Relaxed structures from a DFT study of a C dangling bond (backed by three Si) near the interface of SiO2 on the polar faces of 4H-SiC

They can include metastable forms and reference structures, such as a clean host or a free molecule. Learned potentials proposed many of the starting structures, and made any amorphous part.

A periodic cell (C91H7O63Si120, net moment 1 μB), relaxed in HSE06:
281
Lattice="11.0972 0 0 -0.4268 11.089 0 -0.8096 0.6209 25.9901" pbc="T T T"
C 4.053 4.633 0.51
C 3.164 7.623 0.637
C 7.958 1.048 0.742
C 4.929 1.63 0.654
C 0.965 5.3 0.73
C 6.15 6.869 0.715
C 8.27 9.031 0.712
C 10.847 0.114 0.778
C 1.884 2.38 0.77
C 10.01 3.051 0.798
C 9.183 6.072 0.807
C 0.179 8.291 0.815
C 5.301 9.817 0.79
C 2.314 10.559 0.769
C 7.016 3.894 0.939
Si 3.625 2.897 1.241
Si 2.746 5.851 1.179
Si 5.716 5.143 1.298
Si 4.87 8.088 1.342
Si 7.03 10.325 1.279
Si 1.456 0.661 1.391
Si 6.586 2.159 1.362
Si 0.604 3.578 1.393
Si 8.746 4.325 1.391
Si -0.228 6.586 1.444
Si 7.85 7.322 1.357
Si 1.891 8.818 1.353
Si 9.978 9.5 1.387
Si 4.029 11.041 1.37
Si 9.629 1.366 1.507
C 2.747 5.843 3.13
C 3.618 2.897 3.167
C 5.72 5.115 3.208
C 7.873 7.319 3.238
C 4.873 8.074 3.224
C 1.902 8.805 3.239
C 7.031 10.312 3.197
C 4.031 11.035 3.248
C 1.466 0.667 3.268
C 9.598 1.388 3.339
C 6.588 2.145 3.253
C 0.617 3.608 3.269
C 8.737 4.36 3.272
C -0.223 6.572 3.296
C 9.996 9.521 3.266
Si 5.306 3.387 3.848
Si 2.34 4.125 3.825
Si 4.441 6.344 3.831
Si 6.589 8.571 3.839
Si 6.167 0.424 3.87
Si 3.182 1.179 3.861
Si 0.208 1.895 3.925
Si 8.295 2.633 3.893
Si 10.446 4.845 3.898
Si 7.434 5.595 3.857
Si 1.494 7.072 3.856
Si 9.579 7.803 3.892
Si 3.602 9.307 3.871
Si 0.615 10.025 3.885
Si 8.722 10.75 3.904
C 5.31 3.38 5.746
C 2.342 4.125 5.735
C 7.439 5.595 5.747
C 4.45 6.344 5.732
C 1.492 7.073 5.749
C 6.588 8.565 5.736
C 6.167 0.414 5.759
C 3.182 1.173 5.762
C 0.199 1.896 5.797
C 8.294 2.632 5.772
C 10.442 4.849 5.774
C 9.582 7.806 5.772
C 3.605 9.304 5.762
C 0.619 10.029 5.777
C 8.721 10.754 5.782
Si 1.48 0.668 6.404
Si 9.576 1.395 6.386
Si 6.583 2.137 6.378
Si 3.611 2.892 6.388
Si 0.639 3.628 6.382
Si 8.726 4.361 6.373
Si 5.727 5.111 6.361
Si 2.76 5.843 6.384
Si -0.217 6.578 6.372
Si 7.862 7.327 6.362
Si 4.882 8.067 6.372
Si 1.905 8.797 6.391
Si 10.008 9.531 6.4
Si 7.013 10.276 6.398
Si 4.034 11.026 6.393
C 8.73 4.358 8.249
C 5.725 5.113 8.242
C -0.212 6.583 8.246
C 7.86 7.333 8.236
C 1.478 0.671 8.292
C 9.575 1.391 8.256
C 6.579 2.127 8.259
C 3.612 2.886 8.285
C 0.645 3.629 8.257
C 2.758 5.842 8.28
C 4.885 8.065 8.265
C 1.906 8.798 8.279
C 10.01 9.536 8.282
C 7.013 10.28 8.287
C 4.033 11.022 8.287
Si 10.04 3.106 8.847
Si 6.99 3.858 8.833
Si 9.162 6.116 8.823
Si 7.873 0.919 8.915
Si 4.881 1.653 8.939
Si 1.909 2.402 8.924
Si 4.033 4.609 8.917
Si 1.052 5.347 8.91
Si 6.163 6.832 8.887
Si 3.188 7.566 8.915
Si 0.197 8.302 8.9
Si 8.295 9.046 8.902
Si 5.307 9.785 8.921
Si 2.331 10.523 8.915
Si -0.665 11.267 8.907
C 10.052 3.093 10.706
C 6.982 3.848 10.682
C 9.162 6.121 10.669
C 7.877 0.923 10.823
C 1.907 2.41 10.827
C 4.037 4.609 10.821
C 1.051 5.342 10.817
C 6.165 6.831 10.781
C 3.192 7.568 10.819
C 0.193 8.295 10.788
C 8.294 9.046 10.794
C 5.308 9.784 10.823
C 2.327 10.525 10.802
C -0.669 11.275 10.796
C 4.879 1.651 10.866
Si 8.732 4.354 11.088
Si 1.471 0.676 11.405
Si 6.605 2.165 11.448
Si 5.771 5.093 11.385
Si -0.258 6.561 11.394
Si 7.881 7.299 11.384
Si 1.896 8.799 11.416
Si 10.013 9.543 11.392
Si 7.019 10.28 11.437
Si 9.586 1.426 11.451
Si 3.6 2.902 11.498
Si 0.603 3.621 11.455
Si 2.764 5.843 11.451
Si 4.901 8.06 11.461
Si 4.021 10.998 11.479
C 8.739 4.337 12.81
C 1.475 0.677 13.261
C 5.818 5.081 13.263
C -0.285 6.53 13.292
C 7.901 7.268 13.277
C 1.878 8.795 13.289
C 10.016 9.557 13.259
C 7.02 10.28 13.324
C 9.582 1.452 13.426
C 6.621 2.178 13.377
C 0.563 3.625 13.406
C 2.784 5.858 13.354
C 4.919 8.055 13.401
C 4.019 10.979 13.4
C 3.582 2.921 13.458
Si 10.193 4.791 13.839
Si 7.638 5.435 13.786
Si 9.596 7.813 13.84
Si 8.356 2.881 13.869
Si 4.556 6.297 13.917
Si 1.42 7.071 13.89
Si 0.618 10.045 13.879
Si 8.729 10.774 13.924
Si 6.17 0.43 13.962
Si 3.16 1.147 13.958
Si 0.224 1.872 13.989
Si 5.348 3.414 13.955
Si 2.245 4.196 14.038
Si 6.664 8.525 13.955
Si 3.555 9.214 14.029
C 8.719 4.406 15.127
H 1.26 7.142 15.337
O 4.795 6.161 15.544
O 9.54 7.941 15.469
O 0.67 10.212 15.523
O 6.066 0.447 15.578
O 2.951 1.027 15.587
O 0.426 1.655 15.648
O 5.513 3.629 15.585
O 6.994 8.56 15.585
O 3.325 8.938 15.646
O 8.736 10.51 15.554
O 1.991 4.484 15.654
Si 8.489 9 16.119
Si 1.528 0.541 16.213
H 8.702 4.446 16.212
Si 5.185 4.913 16.512
Si 6.22 0.751 17.142
H 10.396 1.764 17.081
Si 2.399 5.135 17.089
O 2.442 6.75 17.081
Si 3.074 8.245 17.106
O 7.45 1.775 17.326
O 3.878 4.571 17.396
O 6.269 5.275 17.646
O 4.886 1.462 17.74
O 8.753 8.943 17.685
O 4.531 8.189 17.789
O 1.223 11.49 17.813
O 10.018 1.55 17.942
O 6.065 10.407 17.858
O 2.078 9.095 18.057
O 1.509 4.592 18.324
Si 8.609 2.159 18.383
O 8.716 3.781 18.506
Si 5.575 9.07 18.633
O 8.948 6.481 18.709
Si 8.388 7.987 18.93
Si 1.478 10.319 18.931
O 6.778 8.072 19.035
Si 4.551 2.218 19.137
Si 5.876 5.037 19.241
O 2.991 2.608 19.271
O 5.481 3.485 19.408
Si 8.695 5.073 19.483
Si 1.889 3.715 19.647
H 4.827 5.936 19.712
O 0.07 10.019 19.653
O 8.181 1.465 19.781
O 4.862 9.556 19.983
O 7.218 5.228 20.126
O 0.534 3.013 20.186
O 2.513 10.658 20.152
O 4.959 1.163 20.28
O 9.047 8.597 20.257
O 9.785 4.851 20.647
Si 4.06 10.765 20.664
Si 10.093 9.689 20.812
O 2.443 4.66 20.871
Si 8.681 1.166 21.28
Si -0.506 3.601 21.291
O 9.252 10.977 21.31
O 9.554 2.459 21.737
O 1.065 6.697 21.762
O -0.236 9.009 22.067
O 7.356 0.938 22.204
Si 1.669 5.247 22.175
O 4.526 10.678 22.213
O 0.426 4.22 22.485
Si 0.201 7.632 22.761
Si 5.629 11.528 23.06
O 9.979 6.787 23.215
O 2.555 5.503 23.505
O 5.222 1.564 23.834
O 1.146 7.916 24.049
O 8.828 4.47 24.127
O 4.11 3.693 24.235
O 9.729 2.031 24.341
O 3.931 8.17 24.286
O 6.673 8.248 24.305
O 6.17 10.655 24.295
O 2.63 1.576 24.381
O 5.096 5.981 24.351
O 2.376 10.111 24.351
O 8.713 10.375 24.36
O -0.005 11.263 24.351
Si 9.594 5.881 24.488
Si 3.693 5.169 24.617
Si 4.083 2.199 24.757
Si 5.318 7.51 24.84
Si 2.438 8.557 24.777
Si 7.313 9.675 24.848
Si 1.497 11.321 24.918
Si 9.626 11.633 24.907
Si 8.774 3.131 25.066
O -0.098 5.666 25.309
O 7.415 2.169 25.359
O 8.569 6.783 25.369
H 0.993 3.009 25.666
H -0.65 8.866 25.711
H 4.462 10.448 25.687

A periodic cell (C91H7O63Si120, charge -1), relaxed in HSE06:
281
Lattice="11.0972 0 0 -0.4268 11.089 0 -0.8096 0.6209 25.9901" pbc="T T T"
C 4.062 4.631 0.51
C 3.166 7.621 0.641
C 4.932 1.637 0.657
C 0.969 5.298 0.738
C 6.153 6.855 0.713
C 8.268 9.033 0.718
C 10.847 0.116 0.786
C 7.956 1.036 0.751
C 1.883 2.382 0.778
C 10.002 3.053 0.81
C 7.028 3.889 0.791
C 9.18 6.066 0.82
C 0.18 8.287 0.822
C 5.302 9.813 0.799
C 2.316 10.56 0.776
Si 3.632 2.9 1.235
Si 2.758 5.842 1.177
Si 6.612 2.236 1.324
Si 5.785 5.08 1.274
Si 4.88 8.075 1.339
Si 7.029 10.332 1.29
Si 1.456 0.664 1.393
Si 0.592 3.577 1.395
Si 8.666 4.307 1.367
Si -0.235 6.577 1.448
Si 7.849 7.313 1.353
Si 1.893 8.816 1.354
Si 9.977 9.5 1.386
Si 4.038 11.051 1.369
Si 9.623 1.369 1.511
C 2.749 5.841 3.134
C 6.593 2.136 3.247
C 3.622 2.897 3.169
C 5.718 5.119 3.209
C 7.873 7.316 3.241
C 4.875 8.07 3.227
C 1.904 8.803 3.243
C 7.032 10.306 3.208
C 1.468 0.667 3.274
C 9.601 1.387 3.348
C 0.619 3.608 3.276
C 8.745 4.36 3.275
C -0.221 6.57 3.303
C 9.998 9.52 3.27
C 4.034 11.035 3.251
Si 5.319 3.387 3.833
Si 2.343 4.123 3.82
Si 7.434 5.583 3.848
Si 4.45 6.336 3.825
Si 6.591 8.566 3.837
Si 6.172 0.432 3.864
Si 3.187 1.18 3.856
Si 0.208 1.896 3.924
Si 8.291 2.639 3.884
Si 10.439 4.84 3.894
Si 1.497 7.068 3.852
Si 9.578 7.8 3.888
Si 3.608 9.306 3.865
Si 0.617 10.025 3.882
Si 8.723 10.751 3.902
C 5.312 3.378 5.747
C 2.345 4.124 5.738
C 4.45 6.345 5.737
C 6.588 8.562 5.741
C 6.168 0.411 5.763
C 3.184 1.172 5.764
C 0.201 1.896 5.802
C 8.296 2.63 5.775
C 10.446 4.848 5.78
C 7.441 5.594 5.75
C 1.494 7.072 5.752
C 9.584 7.805 5.775
C 3.606 9.303 5.764
C 0.62 10.028 5.78
C 8.723 10.752 5.786
Si 1.482 0.668 6.4
Si 9.576 1.395 6.381
Si 6.585 2.136 6.371
Si 3.616 2.892 6.381
Si 0.642 3.628 6.378
Si 8.727 4.36 6.366
Si 5.728 5.11 6.353
Si 2.763 5.843 6.38
Si -0.216 6.576 6.368
Si 7.862 7.323 6.358
Si 4.883 8.065 6.368
Si 1.907 8.796 6.386
Si 10.009 9.529 6.396
Si 7.013 10.274 6.394
Si 4.037 11.025 6.388
C 5.725 5.112 8.243
C -0.211 6.582 8.248
C 7.862 7.333 8.239
C 1.48 0.67 8.294
C 9.577 1.39 8.258
C 6.581 2.126 8.26
C 3.614 2.885 8.286
C 0.646 3.627 8.26
C 8.731 4.357 8.252
C 2.759 5.841 8.283
C 4.886 8.065 8.268
C 1.907 8.797 8.281
C 10.011 9.535 8.284
C 7.014 10.279 8.29
C 4.034 11.021 8.289
Si 10.04 3.105 8.844
Si 6.991 3.857 8.83
Si 9.162 6.115 8.82
Si 7.874 0.918 8.911
Si 4.883 1.652 8.935
Si 1.911 2.401 8.921
Si 4.034 4.608 8.912
Si 1.053 5.346 8.907
Si 6.164 6.831 8.883
Si 3.189 7.565 8.912
Si 0.198 8.301 8.898
Si 8.296 9.045 8.899
Si 5.308 9.784 8.918
Si 2.332 10.523 8.912
Si -0.664 11.266 8.903
C 10.053 3.093 10.707
C 6.982 3.847 10.683
C 9.162 6.121 10.67
C 7.878 0.923 10.824
C 1.908 2.409 10.829
C 4.038 4.608 10.822
C 1.051 5.342 10.819
C 6.165 6.83 10.783
C 3.193 7.567 10.82
C 0.194 8.295 10.79
C 8.295 9.045 10.796
C 5.309 9.784 10.825
C 2.327 10.524 10.804
C -0.668 11.274 10.798
C 4.879 1.65 10.868
Si 8.732 4.354 11.085
Si 1.472 0.675 11.403
Si 9.587 1.425 11.448
Si 6.605 2.164 11.445
Si 5.771 5.092 11.382
Si 2.764 5.843 11.448
Si -0.258 6.56 11.391
Si 7.882 7.298 11.381
Si 1.897 8.799 11.414
Si 10.013 9.542 11.39
Si 7.02 10.28 11.435
Si 3.601 2.901 11.496
Si 0.603 3.621 11.452
Si 4.901 8.06 11.458
Si 4.022 10.998 11.476
C 8.739 4.337 12.809
C 1.475 0.677 13.262
C 5.818 5.081 13.263
C -0.286 6.53 13.293
C 7.9 7.267 13.278
C 1.878 8.795 13.29
C 10.016 9.556 13.26
C 7.019 10.279 13.325
C 9.582 1.451 13.427
C 6.62 2.177 13.378
C 0.563 3.625 13.407
C 2.784 5.858 13.355
C 4.919 8.055 13.402
C 4.019 10.98 13.402
C 3.581 2.921 13.461
Si 10.193 4.791 13.838
Si 7.638 5.434 13.784
Si 9.595 7.812 13.839
Si 8.356 2.88 13.867
Si 4.555 6.297 13.915
Si 1.42 7.07 13.889
Si 0.617 10.045 13.878
Si 8.729 10.773 13.924
Si 6.17 0.43 13.962
Si 3.16 1.146 13.958
Si 0.224 1.872 13.988
Si 5.349 3.415 13.955
Si 2.245 4.196 14.038
Si 6.664 8.525 13.953
Si 3.555 9.214 14.029
C 8.719 4.405 15.126
H 1.261 7.141 15.336
O 4.794 6.162 15.544
O 9.539 7.94 15.47
O 0.668 10.212 15.524
O 6.067 0.447 15.579
O 2.949 1.025 15.588
O 0.425 1.655 15.649
O 5.513 3.631 15.586
O 6.992 8.559 15.585
O 3.325 8.94 15.649
O 8.735 10.508 15.555
O 1.988 4.487 15.655
Si 8.487 8.999 16.119
Si 1.525 0.541 16.214
H 8.702 4.444 16.211
Si 5.184 4.916 16.512
Si 6.214 0.756 17.143
H 10.389 1.77 17.082
Si 2.397 5.137 17.09
O 2.442 6.753 17.082
Si 3.073 8.249 17.109
O 7.446 1.776 17.33
O 3.877 4.573 17.395
O 6.266 5.281 17.647
O 4.879 1.473 17.73
O 8.748 8.941 17.685
O 4.527 8.193 17.795
O 1.218 11.489 17.814
O 10.012 1.553 17.943
O 6.054 10.412 17.863
O 2.075 9.097 18.059
O 1.508 4.598 18.326
Si 8.603 2.158 18.391
O 8.707 3.781 18.512
Si 5.568 9.076 18.643
O 8.94 6.48 18.71
Si 8.385 7.989 18.934
Si 1.474 10.32 18.937
O 6.774 8.079 19.039
Si 4.543 2.223 19.132
Si 5.871 5.041 19.242
O 2.985 2.616 19.268
O 5.476 3.489 19.402
Si 8.689 5.074 19.49
Si 1.884 3.723 19.655
H 4.821 5.94 19.71
O 0.067 10.017 19.657
O 8.176 1.458 19.783
O 4.855 9.56 19.991
O 7.211 5.232 20.127
O 0.527 3.019 20.182
O 2.51 10.664 20.152
O 4.957 1.166 20.266
O 9.046 8.598 20.257
O 9.78 4.851 20.649
Si 4.056 10.774 20.673
Si 10.093 9.685 20.823
O 2.44 4.665 20.875
Si 8.675 1.163 21.288
Si -0.51 3.602 21.299
O 9.248 10.975 21.308
O 9.549 2.458 21.728
O 1.055 6.694 21.76
O -0.237 9.003 22.07
O 7.349 0.937 22.204
Si 1.668 5.251 22.189
O 4.517 10.701 22.218
O 0.426 4.215 22.484
Si 0.202 7.626 22.775
Si 5.625 11.538 23.08
O 9.981 6.784 23.226
O 2.539 5.513 23.516
O 5.233 1.58 23.849
O 1.158 7.915 24.047
O 8.841 4.465 24.125
O 4.072 3.691 24.194
O 9.76 2.056 24.34
O 5.06 6.014 24.278
O 3.948 8.215 24.3
O 6.683 8.247 24.305
O 2.36 10.113 24.349
O 6.159 10.64 24.291
O 2.637 1.57 24.381
O 8.703 10.395 24.361
O -0.01 11.266 24.359
Si 9.591 5.875 24.504
Si 3.701 5.169 24.62
Si 4.083 2.216 24.77
Si 5.323 7.507 24.84
Si 2.446 8.564 24.786
Si 7.313 9.676 24.856
Si 1.493 11.326 24.926
Si 9.621 11.653 24.914
Si 8.771 3.131 25.082
O -0.094 5.666 25.315
O 7.49 2.063 25.36
O 8.579 6.789 25.379
H 0.988 3.009 25.674
H -0.65 8.863 25.718
H 4.469 10.446 25.697

A periodic cell (C91H7O63Si120, charge +1), relaxed in HSE06:
281
Lattice="11.0972 0 0 -0.4268 11.089 0 -0.8096 0.6209 25.9901" pbc="T T T"
C 4.045 4.631 0.507
C 3.161 7.626 0.631
C 7.954 1.062 0.739
C 4.924 1.63 0.652
C 0.959 5.3 0.72
C 6.147 6.88 0.714
C 8.269 9.033 0.707
C 10.845 0.115 0.774
C 1.881 2.38 0.762
C 10.007 3.05 0.792
C 9.179 6.08 0.795
C 0.176 8.294 0.807
C 5.299 9.822 0.78
C 2.31 10.56 0.762
C 6.998 3.905 1.113
Si 3.618 2.895 1.245
Si 2.735 5.859 1.175
Si 5.667 5.187 1.297
Si 4.86 8.1 1.339
Si 1.888 8.82 1.349
Si 7.028 10.321 1.271
Si 1.454 0.66 1.388
Si 6.564 2.11 1.387
Si 0.609 3.581 1.39
Si 8.794 4.338 1.404
Si -0.226 6.592 1.44
Si 7.848 7.33 1.359
Si 9.977 9.502 1.386
Si 4.021 11.035 1.368
Si 9.631 1.363 1.504
C 2.745 5.843 3.123
C 3.616 2.897 3.165
C 5.734 5.101 3.213
C 7.873 7.32 3.234
C 4.872 8.076 3.218
C 1.9 8.806 3.234
C 7.03 10.315 3.188
C 4.028 11.034 3.243
C 1.464 0.668 3.263
C 9.597 1.388 3.333
C 6.586 2.156 3.27
C 0.616 3.608 3.263
C 8.726 4.358 3.283
C -0.224 6.573 3.289
C 9.995 9.522 3.262
Si 2.338 4.125 3.828
Si 4.429 6.355 3.827
Si 6.588 8.573 3.84
Si 6.16 0.408 3.875
Si 3.178 1.176 3.865
Si 0.208 1.893 3.927
Si 8.301 2.625 3.906
Si 5.293 3.381 3.865
Si 10.461 4.85 3.9
Si 7.438 5.606 3.87
Si 1.494 7.076 3.857
Si 9.58 7.807 3.895
Si 3.597 9.307 3.874
Si 0.614 10.026 3.887
Si 8.722 10.748 3.905
C 2.34 4.124 5.731
C 7.439 5.596 5.749
C 4.453 6.341 5.723
C 1.492 7.072 5.745
C 6.588 8.566 5.732
C 6.166 0.416 5.756
C 3.181 1.172 5.76
C 0.198 1.896 5.794
C 8.294 2.632 5.775
C 5.308 3.38 5.75
C 10.439 4.848 5.769
C 9.582 7.807 5.77
C 3.604 9.303 5.76
C 0.619 10.029 5.774
C 8.721 10.754 5.779
Si 1.479 0.666 6.409
Si 9.578 1.392 6.393
Si 6.582 2.135 6.386
Si 3.606 2.89 6.396
Si 0.639 3.625 6.386
Si 8.726 4.361 6.381
Si 5.726 5.111 6.369
Si 2.757 5.841 6.386
Si -0.218 6.581 6.375
Si 7.863 7.331 6.369
Si 4.884 8.07 6.374
Si 1.904 8.798 6.395
Si 10.009 9.532 6.404
Si 7.015 10.276 6.403
Si 4.031 11.025 6.398
C 8.73 4.358 8.248
C 5.724 5.113 8.241
C -0.213 6.582 8.243
C 7.86 7.334 8.235
C 1.478 0.671 8.291
C 9.575 1.391 8.256
C 6.579 2.126 8.259
C 3.611 2.886 8.285
C 0.644 3.629 8.255
C 2.759 5.842 8.276
C 4.885 8.064 8.261
C 1.906 8.797 8.277
C 10.01 9.536 8.281
C 7.012 10.28 8.285
C 4.033 11.021 8.285
Si 6.99 3.858 8.839
Si 9.162 6.117 8.827
Si 7.873 0.918 8.921
Si 4.88 1.652 8.945
Si 1.908 2.401 8.929
Si 10.04 3.105 8.852
Si 4.032 4.608 8.921
Si 1.052 5.346 8.914
Si 6.163 6.833 8.892
Si 3.188 7.566 8.919
Si 0.197 8.302 8.904
Si 8.296 9.047 8.907
Si 5.307 9.784 8.925
Si 2.33 10.523 8.919
Si -0.665 11.266 8.912
C 10.053 3.093 10.706
C 6.982 3.848 10.682
C 9.162 6.121 10.669
C 7.878 0.923 10.823
C 1.907 2.41 10.827
C 4.038 4.609 10.82
C 1.052 5.342 10.816
C 6.165 6.831 10.781
C 3.193 7.567 10.818
C 0.193 8.295 10.787
C 8.295 9.045 10.794
C 5.308 9.784 10.822
C 2.327 10.524 10.801
C -0.669 11.275 10.796
C 4.879 1.65 10.866
Si 8.732 4.354 11.092
Si 1.471 0.675 11.409
Si 5.771 5.093 11.389
Si -0.258 6.56 11.398
Si 7.882 7.299 11.388
Si 1.897 8.799 11.419
Si 10.013 9.542 11.396
Si 7.02 10.28 11.441
Si 9.587 1.426 11.457
Si 6.605 2.164 11.453
Si 3.6 2.901 11.503
Si 0.603 3.621 11.459
Si 2.764 5.843 11.455
Si 4.901 8.06 11.466
Si 4.021 10.998 11.482
C 8.739 4.336 12.813
C 1.476 0.677 13.261
C 5.818 5.08 13.264
C -0.285 6.53 13.293
C 7.901 7.267 13.278
C 1.878 8.794 13.289
C 10.017 9.557 13.26
C 7.02 10.279 13.325
C 9.583 1.452 13.426
C 6.621 2.177 13.378
C 0.564 3.625 13.406
C 2.785 5.858 13.354
C 4.92 8.054 13.402
C 4.02 10.979 13.4
C 3.582 2.921 13.457
Si 10.193 4.791 13.842
Si 7.639 5.434 13.789
Si 9.597 7.812 13.843
Si 8.356 2.88 13.872
Si 4.556 6.296 13.92
Si 1.421 7.07 13.893
Si 0.619 10.045 13.882
Si 8.73 10.773 13.928
Si 6.17 0.429 13.965
Si 3.162 1.146 13.96
Si 0.225 1.871 13.992
Si 5.349 3.414 13.958
Si 2.246 4.196 14.04
Si 6.666 8.525 13.959
Si 3.556 9.213 14.032
C 8.719 4.406 15.129
H 1.26 7.141 15.34
O 4.797 6.158 15.546
O 9.542 7.942 15.47
O 0.672 10.213 15.524
O 6.065 0.446 15.579
O 2.954 1.028 15.587
O 0.429 1.655 15.649
O 5.513 3.627 15.586
O 6.996 8.559 15.586
O 3.326 8.934 15.646
O 8.738 10.511 15.555
O 1.992 4.483 15.654
Si 8.491 9.001 16.122
Si 1.531 0.542 16.215
H 8.703 4.446 16.213
Si 5.186 4.911 16.515
Si 6.225 0.746 17.144
H 10.401 1.762 17.081
Si 2.401 5.133 17.09
O 2.441 6.747 17.083
Si 3.077 8.242 17.107
O 7.455 1.772 17.324
O 3.88 4.568 17.399
O 6.272 5.271 17.649
O 8.758 8.944 17.688
O 4.893 1.454 17.75
O 4.534 8.184 17.788
O 1.229 11.492 17.814
O 10.024 1.549 17.944
O 6.074 10.401 17.855
O 2.082 9.094 18.058
O 1.51 4.586 18.324
Si 8.614 2.16 18.378
O 8.722 3.781 18.503
Si 5.581 9.064 18.629
O 8.956 6.48 18.71
Si 8.393 7.985 18.93
Si 1.482 10.318 18.929
O 6.783 8.067 19.036
Si 4.558 2.214 19.144
Si 5.881 5.034 19.244
O 2.997 2.601 19.276
O 5.485 3.482 19.416
Si 8.699 5.072 19.48
Si 1.893 3.707 19.643
H 4.832 5.933 19.718
O 0.073 10.022 19.651
O 8.186 1.471 19.78
O 4.869 9.553 19.98
O 7.224 5.226 20.128
O 0.54 3.006 20.191
O 2.515 10.653 20.154
O 4.961 1.162 20.295
O 9.05 8.596 20.26
O 9.788 4.848 20.647
Si 4.063 10.758 20.658
Si -1.002 9.692 20.804
O 2.446 4.654 20.87
Si 8.688 1.168 21.274
Si -0.504 3.598 21.287
O 9.254 10.977 21.314
O 9.559 2.458 21.746
O 1.073 6.699 21.764
O -0.231 9.018 22.066
O 7.363 0.938 22.205
Si 1.669 5.243 22.164
O 4.533 10.66 22.213
O 0.424 4.223 22.488
Si 0.201 7.637 22.747
Si 5.633 11.52 23.043
O 9.976 6.795 23.207
O 2.564 5.494 23.5
O 5.22 1.551 23.826
O 8.813 4.481 24.127
O 1.137 7.913 24.051
O 9.682 2.017 24.346
O 4.143 3.695 24.258
O 3.923 8.15 24.279
O 6.67 8.248 24.307
O 2.377 10.112 24.347
O 6.18 10.666 24.298
O -0.005 11.282 24.344
O 2.63 1.585 24.383
O 5.116 5.966 24.392
O 8.723 10.359 24.362
Si 9.596 5.887 24.471
Si 3.693 5.167 24.608
Si 4.089 2.191 24.745
Si 5.316 7.515 24.834
Si 2.43 8.556 24.766
Si 7.315 9.675 24.839
Si 1.496 11.324 24.907
Si 9.622 11.627 24.9
Si 8.755 3.14 25.054
O -0.103 5.661 25.303
O 7.353 2.25 25.368
O 8.569 6.783 25.365
H 0.994 3.009 25.658
H -0.653 8.869 25.703
H 4.458 10.451 25.677
